Relaxed structures: P63/mmc Co(0001) on Fd-3m NdMg2(100)

15 cells of Co(0001) on 2 of NdMg2(100), with [25-70] along [001]; the film is strained by −0.8% and −4.5% in the plane and +2.9% along its normal. The learned potential PET-MAD placed the film on the substrate, for up to three pairs of terminations. DFT then relaxed up to 6 Å on each side of the interface, with the rest of the substrate held and the rest of the film rigid, and the same atoms of each slab alone.

The strained slab of P63/mmc Co(0001) alone (Co90), relaxed in r2SCAN+rVV10:
90
Lattice="6.1185 6.1185 0 -6.1185 6.1185 0 0 0 24" pbc="T T F"
Co -1.033 1.233 6.95
Co 1.006 2.457 6.95
Co -1.033 3.68 6.95
Co 3.045 3.68 6.95
Co -3.073 4.904 6.95
Co 1.006 4.904 6.95
Co -5.112 6.128 6.95
Co -1.034 6.128 6.95
Co 3.045 6.128 6.95
Co -3.073 7.351 6.95
Co 1.006 7.351 6.95
Co -1.034 8.575 6.95
Co 3.046 8.575 6.95
Co 1.006 9.799 6.95
Co -1.034 11.022 6.95
Co 0.386 1.233 8.926
Co -1.654 2.457 8.926
Co 2.425 2.457 8.926
Co 0.386 3.68 8.926
Co -1.654 4.904 8.926
Co 2.425 4.904 8.926
Co -3.693 6.128 8.926
Co 0.386 6.128 8.926
Co 4.465 6.128 8.926
Co -1.654 7.351 8.926
Co 2.425 7.351 8.926
Co 0.386 8.575 8.926
Co -1.654 9.799 8.926
Co 2.425 9.799 8.926
Co 0.386 11.023 8.926
Co -1.056 1.233 11.005
Co 0.983 2.457 11.005
Co -1.056 3.68 11.005
Co 3.022 3.68 11.005
Co -3.096 4.904 11.005
Co 0.983 4.904 11.005
Co -5.136 6.128 11.005
Co -1.056 6.128 11.005
Co 3.023 6.128 11.005
Co -3.096 7.351 11.005
Co 0.983 7.351 11.005
Co -1.056 8.575 11.005
Co 3.022 8.575 11.005
Co 0.983 9.799 11.005
Co -1.056 11.022 11.005
Co 0.349 1.233 13.03
Co -1.691 2.457 13.03
Co 2.388 2.456 13.03
Co 0.349 3.68 13.03
Co -1.691 4.904 13.03
Co 2.388 4.904 13.03
Co -3.73 6.128 13.03
Co 0.349 6.128 13.03
Co 4.428 6.128 13.03
Co -1.691 7.351 13.03
Co 2.388 7.351 13.03
Co 0.349 8.575 13.03
Co -1.691 9.799 13.03
Co 2.388 9.799 13.03
Co 0.349 11.022 13.03
Co -1.011 1.233 15.089
Co 1.029 2.457 15.089
Co -1.011 3.68 15.089
Co 3.068 3.68 15.089
Co -3.05 4.904 15.089
Co 1.029 4.904 15.089
Co -5.09 6.128 15.089
Co -1.011 6.128 15.089
Co 3.068 6.128 15.089
Co -3.05 7.351 15.089
Co 1.029 7.351 15.089
Co -1.011 8.575 15.089
Co 3.068 8.575 15.089
Co 1.029 9.799 15.089
Co -1.011 11.022 15.089
Co 0.349 1.233 17.148
Co -1.691 2.457 17.148
Co 2.388 2.456 17.148
Co 0.349 3.68 17.148
Co -1.691 4.904 17.148
Co 2.388 4.904 17.148
Co -3.73 6.128 17.148
Co 0.349 6.128 17.148
Co 4.428 6.128 17.148
Co -1.691 7.351 17.148
Co 2.388 7.351 17.148
Co 0.349 8.575 17.148
Co -1.691 9.799 17.148
Co 2.388 9.799 17.148
Co 0.349 11.022 17.148

The interface (Co90Mg24Nd12), relaxed in r2SCAN+rVV10:
126
Lattice="6.1185 6.1185 0 -6.1185 6.1185 0 0 0 38.4" pbc="T T F"
Nd -6.112 6.113 7.224
Nd 0.006 6.113 7.224
Mg -1.552 3.055 7.996
Mg 1.542 3.056 7.994
Mg -1.552 9.174 7.996
Mg 1.542 9.175 7.994
Nd -3.06 6.112 9.067
Nd 3.058 6.112 9.067
Mg 0.001 1.525 10.208
Mg 0.003 4.592 10.211
Mg 0.001 7.644 10.208
Mg 0.004 10.71 10.211
Nd -3.063 3.062 11.295
Nd 3.056 3.062 11.295
Mg -4.589 6.119 12.393
Mg -1.53 6.119 12.393
Mg 1.53 6.119 12.393
Mg 4.589 6.119 12.393
Nd 0 3.059 13.475
Nd 0 9.178 13.475
Mg -3.057 4.587 14.605
Mg 3.061 4.601 14.608
Mg -3.057 7.624 14.607
Mg 3.062 7.638 14.604
Nd 0.001 6.108 15.626
Nd 0.004 12.224 15.626
Mg -1.531 3.047 16.721
Mg 1.532 3.05 16.684
Mg -1.526 9.169 16.684
Mg 1.534 9.166 16.723
Nd -3.057 6.079 18.294
Nd 3.062 6.137 18.297
Mg 0.026 1.478 18.748
Mg 0.023 4.616 18.751
Mg -0.031 7.606 18.76
Mg -0.029 10.724 18.764
Co 3.067 9.123 20.487
Co 3.08 4.244 20.779
Co -3.038 7.889 20.799
Co 1.05 3.008 20.899
Co 1.068 5.497 20.938
Co -5.055 6.632 20.921
Co -1.013 6.613 20.946
Co -1.011 9.128 20.889
Co -1.046 1.808 21.049
Co -1.045 4.197 21.044
Co -3.04 5.402 21.004
Co 5.099 5.518 20.965
Co 3.078 6.729 21.013
Co 1.079 7.931 21.042
Co 1.079 10.315 21.036
Co 2.483 3.007 22.834
Co 0.444 1.786 22.938
Co -3.637 4.199 22.943
Co 0.441 4.225 22.94
Co 2.482 5.428 22.929
Co -3.638 6.699 22.925
Co -1.602 7.897 22.899
Co 2.482 7.931 22.95
Co -1.602 10.348 22.904
Co -1.621 3.006 22.981
Co -1.597 5.47 22.995
Co 0.444 6.673 22.977
Co 4.522 6.662 23.004
Co 0.401 9.124 23.001
Co 0.447 11.575 22.973
Co -1.002 1.782 25.017
Co 1.038 3.006 24.996
Co -1.003 4.231 25.016
Co 3.068 4.224 24.993
Co 5.107 5.439 25.021
Co -3.053 5.456 25
Co 1.029 5.453 25.023
Co -5.09 6.677 25.024
Co -1.012 6.689 25.022
Co 3.066 6.674 25.003
Co -3.051 7.905 24.988
Co 1.034 7.902 25.02
Co -1.014 9.123 25.018
Co 1.035 10.346 25.018
Co 3.071 9.124 25.057
Co 0.398 1.782 27.021
Co -1.642 3.005 27.021
Co 2.437 3.005 27.021
Co -3.681 4.229 27.021
Co 0.398 4.229 27.021
Co -1.642 5.453 27.021
Co 2.437 5.453 27.021
Co -3.681 6.676 27.021
Co 0.398 6.676 27.021
Co 4.477 6.676 27.021
Co -1.642 7.9 27.021
Co 2.437 7.9 27.021
Co 0.398 9.124 27.021
Co -1.642 10.348 27.021
Co 0.398 11.571 27.021
Co -0.962 1.782 29.081
Co -3.001 3.005 29.081
Co 1.078 3.005 29.081
Co -0.962 4.229 29.081
Co 3.117 4.229 29.081
Co -3.001 5.453 29.081
Co 1.078 5.453 29.081
Co 5.157 5.453 29.081
Co -5.041 6.676 29.081
Co -0.962 6.676 29.081
Co 3.117 6.676 29.081
Co -3.001 7.9 29.081
Co 1.078 7.9 29.081
Co -0.962 9.124 29.081
Co 1.078 10.348 29.081
Co 0.398 1.782 31.14
Co -1.642 3.005 31.14
Co 2.437 3.005 31.14
Co -3.681 4.229 31.14
Co 0.398 4.229 31.14
Co -1.642 5.453 31.14
Co 2.437 5.453 31.14
Co -3.681 6.676 31.14
Co 0.398 6.676 31.14
Co 4.477 6.676 31.14
Co -1.642 7.9 31.14
Co 2.437 7.9 31.14
Co 0.398 9.124 31.14
Co -1.642 10.348 31.14
Co 0.398 11.571 31.14
